Relaxed structures from a DFT study of interstitial Fe at the 90° Shockley partial in Si (Fd-3m)

They can include metastable forms and reference structures, such as a clean host or a free molecule. Learned potentials proposed many of the starting structures, and made any amorphous part.

The defect in the dipole's cell (FeSi576, charge +2, net moment 2.4 μB), relaxed in r2SCAN:
577
Lattice="18.8433 -18.9121 -0.0004 21.0148 18.9121 -0.0003 0 0 15.3992" pbc="T T T"
Si 16.526 -15.386 0.046
Si 16.419 -13.021 0.028
Si 23.077 -12.992 0.043
Si 18.644 -12.225 0.027
Si 25.251 -12.157 0.041
Si 11.918 -9.861 0.023
Si 25.222 -9.823 -0.002
Si 7.476 -6.652 0.048
Si 9.707 -5.79 0.044
Si 32.913 6.645 0.048
Si 26.249 9.065 0.006
Si 15.2 9.813 0.003
Si 21.786 9.843 0.001
Si 28.487 9.863 0.035
Si 21.761 12.204 0.034
Si 17.354 12.959 0.046
Si 23.974 12.995 0.042
Si 21.004 -16.156 0.086
Si 9.699 -3.374 0.064
Si 31.779 -2.874 0.149
Si 5.074 -2.75 0.098
Si 37.817 -0.423 0.059
Si 35.449 0.334 0.068
Si 35.301 2.723 0.081
Si 8.644 2.897 0.128
Si 30.606 3.438 0.146
Si 4.339 3.567 0.094
Si 30.664 5.835 0.073
Si 15.177 12.142 0.063
Si 17.278 15.305 0.113
Si 23.878 15.354 0.077
Si 19.431 16.15 0.066
Si 4.741 -0.395 0.247
Si 2.484 0.4 0.167
Si 9.092 0.619 0.526
Si 31.162 -0.634 0.598
Si 11.359 0.627 1.424
Si 28.942 -0.645 1.549
Si 15.74 -0.401 1.699
Si 26.397 -3.613 1.85
Si 13.15 -3.479 1.824
Si 19.891 -3.549 1.845
Si 28.603 -2.934 1.844
Si 15.448 -2.748 1.826
Si 22.123 -2.743 1.847
Si 22.351 -0.389 1.811
Si 18.001 0.386 1.77
Si 24.581 0.421 1.8
Si 18.277 2.736 1.829
Si 11.77 2.909 1.786
Si 20.511 3.542 1.846
Si 13.984 3.594 1.809
Si 21.932 -9.855 1.921
Si 15.284 -9.849 1.922
Si 28.516 -9.796 1.879
Si 17.516 -9.065 1.915
Si 24.129 -9.05 1.918
Si 30.733 -6.788 1.885
Si 17.552 -6.7 1.879
Si 24.148 -6.708 1.886
Si 13.084 -5.861 1.877
Si 19.785 -5.91 1.878
Si 26.352 -5.944 1.871
Si 24.921 2.764 1.869
Si 27.204 3.527 1.903
Si 14.046 5.933 1.853
Si 20.626 5.901 1.88
Si 27.305 5.895 1.917
Si 16.255 6.69 1.878
Si 22.855 6.698 1.891
Si 9.681 6.801 1.868
Si 16.282 9.032 1.922
Si 22.898 9.06 1.922
Si 11.9 9.808 1.882
Si 18.481 9.832 1.923
Si 25.127 9.851 1.935
Si 17.663 -16.162 1.984
Si 19.869 -15.364 1.993
Si 13.073 -13.024 1.968
Si 19.765 -13.007 1.959
Si 15.302 -12.222 1.952
Si 21.967 -12.21 1.959
Si 10.808 -9.031 1.954
Si 10.827 -6.625 1.955
Si 32.912 -5.986 1.978
Si 6.322 -5.886 1.978
Si 6.253 -3.514 2.009
Si 34.98 -2.774 2.013
Si 8.473 -2.65 2.023
Si 1.358 -0.409 2.046
Si 38.925 0.384 2
Si 31.914 2.674 2.041
Si 5.438 2.768 2.028
Si 34.144 3.515 2.003
Si 7.566 3.662 2.04
Si 7.503 5.993 1.972
Si 29.563 6.657 1.989
Si 29.596 9.052 1.969
Si 18.452 12.184 1.964
Si 25.111 12.22 1.962
Si 20.642 12.998 1.958
Si 20.541 15.359 1.994
Si 22.737 16.15 2.002
Si 32.85 -3.652 2.058
Si 34.54 -0.432 2.12
Si 5.815 0.422 2.189
Si 8.092 -0.313 2.384
Si 32.271 0.337 2.385
Si 12.374 -0.308 3.42
Si 28.002 0.318 3.526
Si 14.666 0.402 3.601
Si 12.028 -2.65 3.74
Si 19.058 -0.406 3.715
Si 25.716 -0.398 3.659
Si 21.302 0.406 3.739
Si 14.988 2.747 3.729
Si 10.77 3.76 3.736
Si 18.63 -9.847 3.846
Si 25.219 -9.826 3.848
Si 14.164 -9.055 3.844
Si 20.846 -9.055 3.842
Si 27.418 -9.05 3.808
Si 14.195 -6.673 3.807
Si 20.878 -6.695 3.809
Si 27.421 -6.731 3.799
Si 29.641 -6.053 3.802
Si 16.449 -5.909 3.8
Si 23.092 -5.893 3.807
Si 29.643 -3.749 3.784
Si 16.548 -3.545 3.76
Si 23.191 -3.535 3.777
Si 18.808 -2.759 3.768
Si 25.41 -2.745 3.766
Si 28.369 2.665 3.781
Si 21.585 2.756 3.778
Si 17.211 3.528 3.757
Si 23.838 3.557 3.796
Si 17.319 5.884 3.798
Si 23.955 5.918 3.82
Si 10.774 6.064 3.782
Si 12.993 6.74 3.783
Si 19.533 6.685 3.807
Si 26.203 6.698 3.841
Si 19.575 9.042 3.842
Si 12.998 9.061 3.809
Si 15.196 9.83 3.845
Si 21.785 9.846 3.848
Si 20.995 -16.156 3.924
Si 16.542 -15.356 3.908
Si 16.444 -12.995 3.881
Si 23.073 -12.995 3.89
Si 18.661 -12.208 3.88
Si 25.248 -12.16 3.889
Si 11.924 -9.852 3.877
Si 7.476 -6.648 3.901
Si 9.709 -5.79 3.893
Si 9.701 -3.374 3.912
Si 5.076 -2.746 3.94
Si 35.341 2.753 3.926
Si 30.703 3.387 3.943
Si 4.333 3.564 3.937
Si 30.702 5.804 3.908
Si 32.936 6.662 3.893
Si 26.248 9.073 3.862
Si 28.487 9.87 3.892
Si 15.168 12.166 3.895
Si 21.761 12.208 3.876
Si 17.345 12.99 3.881
Si 23.974 12.999 3.887
Si 17.248 15.345 3.925
Si 23.881 15.36 3.919
Si 19.424 16.155 3.923
Si 31.771 -2.878 3.997
Si 37.926 -0.402 3.971
Si 2.465 0.398 3.974
Si 35.662 0.396 3.999
Si 8.644 2.898 3.977
Si 4.73 -0.393 4.071
Si 31.316 -0.601 4.416
Si 9.096 0.621 4.373
Si 11.36 0.628 5.274
Si 29.06 -0.61 5.356
Si 15.734 -0.401 5.556
Si 22.409 -0.389 5.645
Si 17.993 0.387 5.633
Si 24.671 0.406 5.61
Si 11.77 2.911 5.637
Si 28.517 -9.794 5.731
Si 30.739 -6.783 5.737
Si 17.558 -6.694 5.731
Si 24.165 -6.692 5.736
Si 13.084 -5.858 5.728
Si 19.791 -5.904 5.731
Si 26.371 -5.922 5.721
Si 26.434 -3.584 5.695
Si 13.148 -3.478 5.676
Si 19.899 -3.544 5.698
Si 28.649 -2.894 5.687
Si 15.447 -2.747 5.678
Si 22.135 -2.739 5.7
Si 18.271 2.737 5.683
Si 24.961 2.753 5.703
Si 20.503 3.542 5.701
Si 27.261 3.494 5.713
Si 13.983 3.598 5.662
Si 14.044 5.938 5.707
Si 20.623 5.9 5.73
Si 27.328 5.873 5.75
Si 16.253 6.696 5.723
Si 22.85 6.703 5.743
Si 9.681 6.802 5.719
Si 11.902 9.813 5.733
Si 17.697 -16.142 5.835
Si 19.895 -15.348 5.845
Si 13.086 -13.014 5.818
Si 19.783 -12.992 5.81
Si 15.314 -12.211 5.803
Si 21.982 -12.198 5.81
Si 15.291 -9.84 5.773
Si 21.944 -9.843 5.772
Si 17.523 -9.057 5.767
Si 10.811 -9.026 5.805
Si 24.141 -9.036 5.769
Si 10.827 -6.622 5.807
Si 32.921 -5.982 5.827
Si 6.32 -5.877 5.825
Si 34.175 3.527 5.844
Si 7.501 5.994 5.822
Si 29.587 6.635 5.822
Si 16.282 9.039 5.762
Si 29.606 9.04 5.813
Si 22.896 9.065 5.771
Si 18.48 9.84 5.764
Si 25.123 9.858 5.785
Si 18.454 12.194 5.793
Si 25.11 12.226 5.81
Si 20.65 12.994 5.803
Si 20.556 15.35 5.831
Si 22.75 16.149 5.847
Si 32.865 -3.648 5.901
Si 6.252 -3.508 5.856
Si 35 -2.769 5.858
Si 8.473 -2.649 5.87
Si 1.437 -0.401 5.904
Si 39.056 0.413 5.86
Si 31.956 2.654 5.89
Si 5.434 2.768 5.873
Si 7.563 3.663 5.887
Si 34.63 -0.42 5.962
Si 5.807 0.421 6.023
Si 8.086 -0.312 6.224
Si 32.356 0.319 6.27
Si 12.366 -0.308 7.271
Si 28.078 0.328 7.365
Si 25.778 -0.391 7.503
Si 14.656 0.401 7.452
Si 29.667 -3.727 7.636
Si 16.552 -3.542 7.61
Si 23.215 -3.525 7.627
Si 18.814 -2.756 7.618
Si 12.024 -2.65 7.591
Si 25.441 -2.733 7.616
Si 19.085 -0.405 7.56
Si 21.344 0.402 7.577
Si 14.986 2.745 7.579
Si 28.397 2.673 7.627
Si 21.599 2.755 7.619
Si 17.207 3.533 7.608
Si 23.854 3.549 7.626
Si 10.766 3.761 7.587
Si 17.316 5.89 7.646
Si 10.772 6.067 7.634
Si 12.99 6.75 7.637
Si 16.461 -12.982 7.73
Si 23.081 -12.987 7.743
Si 18.676 -12.197 7.73
Si 25.255 -12.151 7.742
Si 11.928 -9.847 7.728
Si 18.64 -9.837 7.697
Si 25.227 -9.817 7.699
Si 14.168 -9.049 7.695
Si 20.856 -9.045 7.694
Si 27.425 -9.038 7.659
Si 14.197 -6.669 7.658
Si 20.89 -6.686 7.66
Si 27.434 -6.717 7.65
Si 7.474 -6.645 7.745
Si 29.654 -6.034 7.654
Si 16.452 -5.905 7.651
Si 23.106 -5.882 7.658
Si 9.706 -5.787 7.743
Si 23.961 5.913 7.661
Si 19.532 6.686 7.654
Si 26.21 6.688 7.671
Si 32.947 6.667 7.74
Si 19.575 9.042 7.682
Si 12.995 9.075 7.666
Si 26.249 9.067 7.703
Si 15.202 9.825 7.691
Si 21.786 9.845 7.697
Si 28.486 9.872 7.728
Si 15.185 12.157 7.734
Si 21.766 12.204 7.724
Si 17.363 12.979 7.723
Si 23.978 12.998 7.738
Si 21.013 -16.149 7.777
Si 16.571 -15.34 7.758
Si 9.697 -3.372 7.763
Si 5.081 -2.746 7.792
Si 38.031 -0.399 7.789
Si 2.516 0.409 7.834
Si 35.81 0.422 7.77
Si 35.377 2.765 7.761
Si 8.639 2.9 7.828
Si 30.736 3.385 7.783
Si 4.346 3.572 7.79
Si 30.716 5.803 7.754
Si 17.284 15.33 7.751
Si 23.887 15.357 7.767
Si 19.455 16.15 7.758
Si 31.807 -2.888 7.855
Si 4.761 -0.39 7.93
Si 9.081 0.62 8.224
Si 31.404 -0.613 8.318
Si 11.349 0.626 9.124
Si 29.134 -0.582 9.222
Si 15.736 -0.401 9.399
Si 26.464 -3.566 9.549
Si 13.147 -3.478 9.525
Si 19.908 -3.54 9.546
Si 28.681 -2.855 9.54
Si 15.446 -2.747 9.527
Si 22.148 -2.734 9.547
Si 22.439 -0.387 9.496
Si 17.997 0.389 9.469
Si 24.716 0.405 9.461
Si 18.276 2.739 9.528
Si 24.96 2.756 9.544
Si 11.765 2.908 9.486
Si 20.511 3.544 9.543
Si 27.247 3.504 9.539
Si 13.979 3.594 9.51
Si 15.297 -9.833 9.623
Si 21.951 -9.836 9.624
Si 28.523 -9.781 9.583
Si 17.528 -9.053 9.617
Si 24.149 -9.026 9.62
Si 17.562 -6.69 9.581
Si 24.179 -6.681 9.588
Si 30.745 -6.745 9.601
Si 13.083 -5.858 9.578
Si 19.796 -5.9 9.579
Si 26.387 -5.904 9.573
Si 14.045 5.933 9.553
Si 20.625 5.903 9.577
Si 27.321 5.881 9.59
Si 16.252 6.696 9.575
Si 22.855 6.699 9.588
Si 29.573 6.658 9.645
Si 9.684 6.811 9.571
Si 16.282 9.039 9.614
Si 22.897 9.062 9.62
Si 11.901 9.841 9.592
Si 18.486 9.824 9.61
Si 25.126 9.851 9.632
Si 18.467 12.171 9.632
Si 17.714 -16.145 9.682
Si 19.907 -15.343 9.698
Si 13.103 -13.007 9.664
Si 19.787 -12.988 9.663
Si 15.326 -12.202 9.651
Si 21.986 -12.192 9.663
Si 10.809 -9.024 9.652
Si 10.826 -6.62 9.657
Si 32.947 -6 9.671
Si 6.32 -5.882 9.676
Si 32.926 -3.675 9.736
Si 6.25 -3.511 9.71
Si 35.052 -2.782 9.677
Si 8.47 -2.648 9.724
Si 34.82 -0.411 9.688
Si 39.108 0.416 9.7
Si 31.998 2.674 9.736
Si 5.437 2.772 9.729
Si 34.207 3.536 9.686
Si 7.566 3.667 9.741
Si 7.506 6.001 9.674
Si 29.599 9.054 9.652
Si 25.11 12.221 9.661
Si 20.657 12.987 9.652
Si 20.567 15.342 9.676
Si 22.758 16.148 9.697
Si 1.472 -0.4 9.751
Si 5.805 0.424 9.893
Si 32.618 0.374 10.031
Si 8.084 -0.312 10.086
Si 12.367 -0.308 11.119
Si 28.147 0.349 11.242
Si 14.66 0.401 11.298
Si 12.024 -2.65 11.441
Si 19.076 -0.405 11.398
Si 25.818 -0.391 11.369
Si 21.33 0.404 11.407
Si 14.988 2.745 11.426
Si 10.767 3.759 11.437
Si 18.636 -9.843 11.547
Si 25.244 -9.795 11.549
Si 14.163 -9.055 11.543
Si 20.852 -9.047 11.544
Si 27.445 -9.001 11.51
Si 14.195 -6.672 11.508
Si 20.889 -6.687 11.509
Si 27.472 -6.666 11.504
Si 16.449 -5.909 11.499
Si 23.106 -5.88 11.506
Si 29.691 -5.923 11.517
Si 29.736 -3.572 11.514
Si 16.549 -3.544 11.457
Si 23.22 -3.523 11.476
Si 18.81 -2.757 11.462
Si 25.45 -2.729 11.467
Si 28.363 2.703 11.46
Si 21.598 2.756 11.466
Si 17.21 3.532 11.454
Si 23.856 3.549 11.472
Si 17.318 5.889 11.495
Si 23.96 5.912 11.51
Si 10.774 6.064 11.482
Si 12.992 6.741 11.482
Si 19.534 6.688 11.505
Si 26.211 6.685 11.521
Si 19.574 9.046 11.539
Si 12.999 9.062 11.506
Si 15.202 9.823 11.547
Si 21.787 9.843 11.548
Si 21.011 -16.15 11.635
Si 16.582 -15.352 11.607
Si 16.45 -12.995 11.581
Si 23.087 -12.98 11.594
Si 18.668 -12.204 11.584
Si 25.262 -12.137 11.592
Si 11.924 -9.848 11.576
Si 7.474 -6.65 11.597
Si 9.705 -5.788 11.593
Si 9.697 -3.373 11.614
Si 5.075 -2.747 11.648
Si 38.1 -0.413 11.626
Si 35.904 0.385 11.571
Si 35.398 2.726 11.597
Si 30.666 3.444 11.559
Si 4.345 3.575 11.644
Si 30.689 5.842 11.574
Si 32.928 6.664 11.571
Si 26.249 9.064 11.554
Si 28.487 9.866 11.581
Si 15.184 12.155 11.598
Si 21.763 12.203 11.579
Si 17.376 12.94 11.56
Si 23.975 12.997 11.591
Si 17.307 15.277 11.572
Si 23.881 15.357 11.625
Si 19.466 16.133 11.608
Si 31.951 -2.852 11.699
Si 2.485 0.403 11.716
Si 8.642 2.897 11.679
Si 4.741 -0.392 11.796
Si 9.087 0.619 12.077
Si 32.476 -0.587 12.189
Si 11.355 0.626 12.974
Si 15.738 -0.401 13.247
Si 34.719 -0.676 13.259
Si 22.403 -0.39 13.326
Si 28.899 -0.433 13.311
Si 17.999 0.388 13.316
Si 24.664 0.406 13.286
Si 11.769 2.908 13.336
Si 28.517 -9.794 13.428
Si 30.735 -6.78 13.431
Si 17.546 -6.71 13.429
Si 24.18 -6.674 13.436
Si 13.082 -5.859 13.427
Si 19.782 -5.914 13.426
Si 26.39 -5.887 13.423
Si 19.894 -3.551 13.391
Si 13.148 -3.478 13.374
Si 26.474 -3.539 13.405
Si 28.695 -2.792 13.437
Si 15.446 -2.747 13.375
Si 22.131 -2.741 13.389
Si 18.277 2.738 13.377
Si 24.951 2.753 13.397
Si 20.511 3.543 13.392
Si 27.243 3.501 13.409
Si 13.983 3.594 13.359
Si 14.047 5.933 13.402
Si 20.625 5.902 13.428
Si 27.317 5.878 13.447
Si 16.255 6.693 13.425
Si 22.855 6.699 13.438
Si 9.681 6.802 13.417
Si 11.898 9.814 13.426
Si 17.699 -16.156 13.54
Si 19.782 -12.995 13.513
Si 15.268 -12.266 13.498
Si 21.982 -12.195 13.512
Si 15.265 -9.876 13.471
Si 21.95 -9.838 13.472
Si 17.503 -9.081 13.465
Si 10.807 -9.028 13.502
Si 24.149 -9.022 13.468
Si 10.825 -6.623 13.506
Si 32.927 -6.026 13.545
Si 6.32 -5.884 13.527
Si 35.077 -2.955 13.534
Si 34.149 3.43 13.501
Si 34.025 5.838 13.508
Si 7.503 5.995 13.522
Si 29.573 6.643 13.51
Si 16.283 9.036 13.468
Si 29.599 9.044 13.507
Si 22.897 9.062 13.471
Si 18.482 9.835 13.47
Si 25.126 9.85 13.482
Si 18.455 12.187 13.505
Si 25.109 12.22 13.512
Si 20.651 12.986 13.511
Si 20.552 15.341 13.542
Si 19.896 -15.352 13.553
Si 32.893 -3.704 13.635
Si 6.25 -3.513 13.561
Si 8.47 -2.65 13.575
Si 1.418 -0.407 13.64
Si 39.022 0.397 13.607
Si 31.629 2.675 13.586
Si 5.436 2.768 13.58
Si 7.564 3.663 13.59
Si 22.744 16.145 13.557
Si 5.806 0.421 13.746
Si 31.081 0.336 13.832
Si 8.085 -0.313 13.936
Fe 33.491 1.18 13.987
Si 12.372 -0.308 14.969
Si 14.664 0.401 15.148
Si 19.074 -0.406 15.248
Si 27.807 0.376 15.205
Si 27.423 -6.726 15.348
Si 29.643 -6.052 15.349
Si 16.446 -5.912 15.348
Si 29.655 -3.747 15.349
Si 16.548 -3.547 15.306
Si 23.185 -3.542 15.322
Si 18.809 -2.759 15.311
Si 12.026 -2.65 15.29
Si 25.402 -2.748 15.319
Si 25.593 -0.394 15.264
Si 21.327 0.403 15.26
Si 14.99 2.745 15.277
Si 21.595 2.755 15.316
Si 17.212 3.53 15.305
Si 23.85 3.55 15.327
Si 10.769 3.759 15.285
Si 17.319 5.887 15.347
Si 10.773 6.064 15.33
Si 12.992 6.741 15.33
Si 18.621 -9.86 15.394
Si 14.157 -9.063 15.393
Si 20.839 -9.062 15.39
Si 27.419 -9.046 15.355
Si 14.193 -6.678 15.355
Si 20.873 -6.702 15.356
Si 23.088 -5.897 15.354
Si 28.285 2.702 15.382
Si 23.959 5.913 15.361
Si 19.534 6.687 15.356
Si 26.209 6.688 15.377
Si 19.574 9.045 15.392
Si 12.996 9.062 15.355
